Relaxed structures: Im-3m Cr(110) on F-43m BeS(110)

4 cells of Cr(110) on 3 of BeS(110), with [001] along [1-1-2]; the film is strained by +1.0% and +1.0% in the plane and −1.1% along its normal. The learned potential PET-MAD placed the film on the substrate, for up to three pairs of terminations. DFT then relaxed up to 6 Å on each side of the interface, with the rest of the substrate held and the rest of the film rigid, and the same atoms of each slab alone.

The interface (Be33Cr48S33), relaxed in r2SCAN+rVV10:
114
Lattice="3.4399 4.8647 0 -6.8798 4.8647 0 0 0 43.2" pbc="T T F"
S -1.722 3.59 6.813
S 1.717 3.59 6.813
S -1.722 8.455 6.813
Be -3.442 4.526 7.304
Be -0.002 4.526 7.304
Be -3.442 9.39 7.304
S 0.002 1.22 8.621
Be -1.718 2.434 8.563
Be 1.722 2.434 8.563
S -3.438 6.085 8.621
S 0.002 6.085 8.621
Be -1.718 7.299 8.563
S -1.719 3.641 10.319
S 1.72 3.641 10.319
Be -3.439 4.861 10.349
Be 0.001 4.861 10.349
S -1.719 8.506 10.319
Be -3.439 9.726 10.349
S 0 1.216 12.042
Be -1.72 2.432 12.042
Be 1.72 2.432 12.042
S -3.44 6.081 12.042
S 0 6.081 12.042
Be -1.72 7.297 12.042
Be 0 0 13.762
S -5.16 3.649 13.762
S -1.72 3.648 13.762
S 1.72 3.648 13.762
Be -3.44 4.865 13.762
Be 0 4.865 13.762
S 0 1.216 15.482
Be -1.72 2.432 15.482
Be 1.72 2.432 15.482
S -3.44 6.081 15.482
S 0 6.081 15.482
Be -1.72 7.297 15.482
Be 0 0 17.202
S -5.16 3.648 17.202
S -1.72 3.648 17.202
S 1.72 3.648 17.202
Be -3.44 4.865 17.202
Be 0 4.865 17.202
S 0 1.216 18.922
Be -1.72 2.432 18.922
Be 1.72 2.432 18.922
S -3.44 6.081 18.922
S 0 6.081 18.922
Be -1.72 7.297 18.922
S 1.707 3.661 20.619
Be -3.446 4.838 20.611
Be 3.424 4.874 20.647
S -1.732 8.508 20.633
S -1.714 3.657 20.668
Be 0.004 4.878 20.655
S -3.457 6.076 22.28
Be -5.17 7.258 22.272
Be -1.736 7.255 22.323
S -0.034 1.239 22.371
Be -1.734 2.483 22.423
S 0.027 6.094 22.391
S 1.779 3.484 24.037
Be 3.396 4.844 24.046
Be -3.644 5.006 24.008
S -1.747 8.46 24.009
Be 0.337 5.102 24.202
S -1.822 3.737 24.293
Cr -4.013 6.941 26.012
Cr -2.29 2.085 26.061
Cr 0.306 2.072 26.051
Cr -5.727 4.563 26.147
Cr 1.962 4.589 26.132
Cr -1.391 6.989 26.052
Cr -3.124 4.58 26.217
Cr -0.636 4.54 26.251
Cr -0.573 0.911 28.179
Cr -4.017 3.336 28.195
Cr -1.444 3.325 28.23
Cr 1.144 3.34 28.191
Cr -4.872 5.782 28.184
Cr -2.315 5.802 28.2
Cr 0.272 5.779 28.206
Cr -3.163 8.209 28.168
Cr -2.303 2.125 30.281
Cr 0.282 2.127 30.275
Cr -5.742 4.564 30.27
Cr -3.165 4.566 30.279
Cr -0.585 4.565 30.278
Cr 1.999 4.563 30.269
Cr -4.026 7.001 30.276
Cr -1.447 6.999 30.276
Cr -0.583 0.917 32.355
Cr -4.023 3.349 32.355
Cr -1.443 3.349 32.355
Cr 1.137 3.349 32.355
Cr -4.883 5.782 32.355
Cr -2.303 5.782 32.355
Cr 0.277 5.782 32.355
Cr -3.163 8.214 32.355
Cr -2.303 2.133 34.419
Cr 0.277 2.133 34.419
Cr -5.743 4.566 34.419
Cr -3.163 4.566 34.419
Cr -0.583 4.566 34.419
Cr 1.997 4.566 34.419
Cr -4.023 6.998 34.419
Cr -1.443 6.998 34.419
Cr -0.583 0.917 36.484
Cr -4.023 3.349 36.484
Cr -1.443 3.349 36.484
Cr 1.137 3.349 36.484
Cr -4.883 5.782 36.484
Cr -2.303 5.782 36.484
Cr 0.277 5.782 36.484
Cr -3.163 8.214 36.484

The strained slab of Im-3m Cr(110) alone (Cr48), relaxed in r2SCAN+rVV10:
48
Lattice="3.4399 4.8647 0 -6.8798 4.8647 0 0 0 24" pbc="T T F"
Cr -1.9 2.124 6.839
Cr 0.68 2.124 6.839
Cr -5.34 4.556 6.839
Cr -2.76 4.556 6.839
Cr -0.18 4.556 6.839
Cr 2.4 4.556 6.839
Cr -3.62 6.988 6.839
Cr -1.04 6.988 6.839
Cr -0.18 0.907 8.903
Cr -3.62 3.34 8.903
Cr -1.04 3.34 8.903
Cr 1.54 3.34 8.903
Cr -4.48 5.772 8.903
Cr -1.9 5.772 8.903
Cr 0.68 5.772 8.903
Cr -2.76 8.204 8.903
Cr -1.9 2.124 10.968
Cr 0.68 2.124 10.968
Cr -5.34 4.556 10.968
Cr -2.76 4.556 10.968
Cr -0.18 4.556 10.968
Cr 2.4 4.556 10.968
Cr -3.62 6.988 10.968
Cr -1.04 6.988 10.968
Cr -0.18 0.907 13.032
Cr -3.62 3.34 13.032
Cr -1.04 3.34 13.032
Cr 1.54 3.34 13.032
Cr -4.48 5.772 13.032
Cr -1.9 5.772 13.032
Cr 0.68 5.772 13.032
Cr -2.76 8.204 13.032
Cr -1.9 2.124 15.097
Cr 0.68 2.124 15.097
Cr -5.34 4.556 15.097
Cr -2.76 4.556 15.097
Cr -0.18 4.556 15.097
Cr 2.4 4.556 15.097
Cr -3.62 6.988 15.097
Cr -1.04 6.988 15.097
Cr -0.18 0.907 17.161
Cr -3.62 3.34 17.161
Cr -1.04 3.34 17.161
Cr 1.54 3.34 17.161
Cr -4.48 5.772 17.161
Cr -1.9 5.772 17.161
Cr 0.68 5.772 17.161
Cr -2.76 8.204 17.161
